Relaxed structures: P-3m1 Ta2C(01-11) on Fm-3m LiF(100)

4 cells of Ta2C(01-11) on 9 of LiF(100), with [2-1-10] along [01-3]; the film is strained by +3.6% and −2.0% in the plane and −0.6% along its normal. The learned potential PET-MAD placed the film on the substrate, for up to three pairs of terminations. DFT then relaxed up to 6 Å on each side of the interface, with the rest of the substrate held and the rest of the film rigid, and the same atoms of each slab alone.

The interface (20 C, 81 F, 81 Li and 40 Ta atoms), relaxed in r2SCAN+rVV10:
222
Lattice="2.8046 5.6093 0 -11.2186 2.8046 0 0 0 43.2" pbc="T T F"
F -4.202 1.402 7.512
F -1.398 1.402 7.512
F -9.812 4.207 7.512
F -7.007 4.207 7.512
F -4.202 4.207 7.512
F -1.398 4.206 7.512
F 1.407 4.207 7.512
F -7.007 7.011 7.512
F -4.202 7.011 7.512
Li -8.412 2.803 7.595
Li -5.608 2.803 7.595
Li -2.803 2.803 7.595
Li 0.001 2.803 7.595
Li -8.412 5.607 7.595
Li -5.608 5.607 7.595
Li -2.803 5.607 7.595
Li 0.001 5.607 7.595
Li -8.412 8.412 7.595
Li -4.203 1.404 9.528
Li -1.398 1.404 9.528
F -11.216 2.804 9.539
F -8.411 2.804 9.539
F -5.607 2.804 9.539
F -2.802 2.804 9.539
F 0.003 2.804 9.539
Li -9.812 4.209 9.528
Li -7.007 4.209 9.528
Li -4.203 4.209 9.528
Li -1.398 4.209 9.528
Li 1.407 4.209 9.528
F -8.411 5.609 9.539
F -5.607 5.609 9.539
F -2.802 5.609 9.539
F 0.003 5.609 9.539
Li -7.007 7.013 9.528
Li -4.203 7.013 9.528
Li 0 0 11.528
F -4.207 1.402 11.528
F -1.402 1.402 11.528
Li -8.414 2.805 11.528
Li -5.609 2.805 11.528
Li -2.805 2.805 11.528
Li 0 2.805 11.528
F -9.816 4.207 11.528
F -7.012 4.207 11.528
F -4.207 4.207 11.528
F -1.402 4.207 11.528
F 1.402 4.207 11.528
Li -8.414 5.609 11.528
Li -5.609 5.609 11.528
Li -2.805 5.609 11.528
Li 0 5.609 11.528
F -7.012 7.012 11.528
F -4.207 7.012 11.528
F 0 0 13.511
Li -4.207 1.402 13.511
Li -1.402 1.402 13.511
F -8.414 2.805 13.511
F -5.609 2.805 13.511
F -2.805 2.805 13.511
F 0 2.805 13.511
Li -9.816 4.207 13.511
Li -7.012 4.207 13.511
Li -4.207 4.207 13.511
Li -1.402 4.207 13.511
Li 1.402 4.207 13.511
F -8.414 5.609 13.511
F -5.609 5.609 13.511
F -2.805 5.609 13.511
F 0 5.609 13.511
Li -7.012 7.012 13.511
Li -4.207 7.012 13.511
Li 0 0 15.494
F -4.207 1.402 15.494
F -1.402 1.402 15.494
Li -8.414 2.805 15.494
Li -5.609 2.805 15.494
Li -2.805 2.805 15.494
Li 0 2.805 15.494
F -9.816 4.207 15.494
F -7.012 4.207 15.494
F -4.207 4.207 15.494
F -1.402 4.207 15.494
F 1.402 4.207 15.494
Li -8.414 5.609 15.494
Li -5.609 5.609 15.494
Li -2.805 5.609 15.494
Li 0 5.609 15.494
F -7.012 7.012 15.494
F -4.207 7.012 15.494
F 0 0 17.477
Li -4.207 1.402 17.477
Li -1.402 1.402 17.477
F -8.414 2.805 17.477
F -5.609 2.805 17.477
F -2.805 2.805 17.477
F 0 2.805 17.477
Li -9.816 4.207 17.477
Li -7.012 4.207 17.477
Li -4.207 4.207 17.477
Li -1.402 4.207 17.477
Li 1.402 4.207 17.477
F -8.414 5.609 17.477
F -5.609 5.609 17.477
F -2.805 5.609 17.477
F 0 5.609 17.477
Li -7.012 7.012 17.477
Li -4.207 7.012 17.477
F -4.205 1.408 19.5
F -1.417 1.403 19.474
Li -8.409 2.803 19.466
Li -5.612 2.799 19.472
Li -2.786 2.795 19.475
Li -0.01 2.806 19.476
F -9.823 4.202 19.457
F -6.993 4.205 19.467
F -4.194 4.209 19.455
F -1.416 4.214 19.481
F 1.388 4.204 19.459
Li -8.423 5.609 19.462
Li -5.61 5.62 19.462
Li -2.784 5.619 19.473
Li -0.002 5.598 19.489
Li 2.797 5.601 19.464
F -7.001 7.002 19.457
F -4.184 7.003 19.476
Li -4.189 4.22 21.329
F -8.394 2.783 21.416
Li -9.818 4.201 21.429
F -8.422 5.61 21.409
F 2.789 5.588 21.42
Li -7.026 7.002 21.436
Li -4.186 1.406 21.519
Li -1.404 1.357 21.479
F -5.563 2.847 21.499
F -2.812 2.845 21.527
F -0.037 2.797 21.454
Li -7.022 4.227 21.464
Li -1.406 4.221 21.524
Li 1.39 4.187 21.472
F -5.557 5.592 21.489
F -2.825 5.599 21.54
F -0.014 5.6 21.483
Li -4.182 7.018 21.493
F -9.822 4.173 23.337
Li 0.011 2.722 23.41
Li -8.423 2.838 23.368
F -7.048 4.233 23.375
F -7.014 7.014 23.375
Li -8.357 8.352 23.397
F -1.361 1.318 23.477
F -4.155 1.495 23.465
Li -2.666 2.692 23.54
Li -5.668 2.852 23.486
F 1.359 4.131 23.453
Li -8.451 5.57 23.48
Li -5.692 5.722 23.457
F -4.167 7.064 23.498
F -1.464 4.213 23.555
Li 0.038 5.538 23.611
Li -2.709 5.739 23.635
F -4.497 4.396 24.226
Ta -4.674 4.503 26.326
C -1.079 2.445 26.528
C -6.707 3.813 26.518
C 0.318 5.25 26.516
C -5.305 6.608 26.515
Ta -0.464 0.368 26.632
Ta -6.091 1.715 26.643
Ta 0.95 3.167 26.625
Ta -1.701 4.516 26.847
Ta -3.102 1.713 26.87
Ta -8.713 3.094 26.855
Ta -7.295 5.891 26.861
Ta -6.508 3.704 28.819
Ta 0.479 5.124 28.836
Ta -5.111 6.483 28.823
Ta -0.917 2.326 28.853
C -2.964 1.637 28.997
C -8.563 3.015 28.982
C -1.569 4.449 28.988
C -7.166 5.824 28.987
Ta -3.629 3.758 29.147
Ta -9.229 5.141 29.164
Ta -2.212 6.555 29.183
Ta -7.829 7.944 29.163
Ta -2.769 1.535 31.164
Ta -8.378 2.937 31.164
Ta -1.366 4.34 31.164
Ta -6.976 5.742 31.164
C -3.417 3.642 31.333
C -9.027 5.045 31.333
C -2.015 6.447 31.333
C -7.624 7.849 31.333
Ta 0.142 1.542 31.504
Ta -5.468 2.944 31.504
Ta 1.544 4.347 31.504
Ta -4.065 5.749 31.504
Ta -3.216 3.569 33.525
Ta -8.825 4.972 33.525
Ta -1.814 6.374 33.525
Ta -7.423 7.776 33.525
C 0.333 1.456 33.69
C -5.276 2.858 33.69
C 1.735 4.261 33.69
C -3.874 5.663 33.69
Ta -1.717 0.745 33.786
Ta -7.327 2.148 33.786
Ta -0.315 3.55 33.786
Ta -5.924 4.952 33.786
Ta 0.406 1.404 35.805
Ta -5.203 2.806 35.805
Ta 1.809 4.208 35.805
Ta -3.801 5.611 35.805
Ta -2.207 2.707 36.044
Ta -7.816 4.109 36.044
Ta -0.805 5.511 36.044
Ta -6.414 6.914 36.044
C -1.612 0.656 36.102
C -7.221 2.058 36.102
C -0.209 3.461 36.102
C -5.819 4.863 36.102

The strained slab of P-3m1 Ta2C(01-11) alone (20 C and 40 Ta atoms), relaxed in r2SCAN+rVV10:
60
Lattice="2.8046 5.6093 0 -11.2186 2.8046 0 0 0 23.04" pbc="T T F"
C -1.431 2.882 6.707
C -7.04 4.284 6.707
C -0.029 5.687 6.707
C -5.638 7.089 6.707
Ta -0.814 0.795 6.785
Ta -6.423 2.197 6.785
Ta 0.588 3.6 6.785
Ta -5.021 5.002 6.785
Ta -3.44 2.152 7.034
Ta -9.049 3.555 7.034
Ta -2.038 4.957 7.034
Ta -7.647 6.359 7.034
Ta -1.268 2.769 9.026
Ta -6.877 4.171 9.026
Ta 0.134 5.574 9.026
Ta -5.475 6.976 9.026
C -3.316 2.086 9.175
C -8.925 3.489 9.175
C -1.913 4.891 9.175
C -7.523 6.293 9.175
Ta -5.376 1.394 9.35
Ta -10.985 2.796 9.35
Ta -3.974 4.199 9.35
Ta -9.583 5.601 9.35
Ta -3.126 1.995 11.352
Ta -8.735 3.397 11.352
Ta -1.723 4.799 11.352
Ta -7.333 6.202 11.352
C -5.177 1.297 11.521
C -10.786 2.7 11.521
C -3.775 4.102 11.521
C -9.384 5.504 11.521
Ta -0.216 2.002 11.692
Ta -5.825 3.404 11.692
Ta 1.187 4.806 11.692
Ta -4.422 6.209 11.692
Ta -3.573 4.029 13.714
Ta -9.182 5.431 13.714
Ta -2.171 6.834 13.714
Ta -7.78 8.236 13.714
C -0.024 1.916 13.878
C -5.633 3.318 13.878
C 1.378 4.72 13.878
C -4.231 6.123 13.878
Ta -2.074 1.205 13.974
Ta -7.684 2.607 13.974
Ta -0.672 4.01 13.974
Ta -6.281 5.412 13.974
Ta 0.049 1.863 15.993
Ta -5.56 3.266 15.993
Ta 1.451 4.668 15.993
Ta -4.158 6.07 15.993
Ta -2.564 3.166 16.233
Ta -8.173 4.569 16.233
Ta -1.162 5.971 16.233
Ta -6.771 7.373 16.233
C -1.969 1.116 16.291
C -7.578 2.518 16.291
C -0.566 3.92 16.291
C -6.176 5.323 16.291
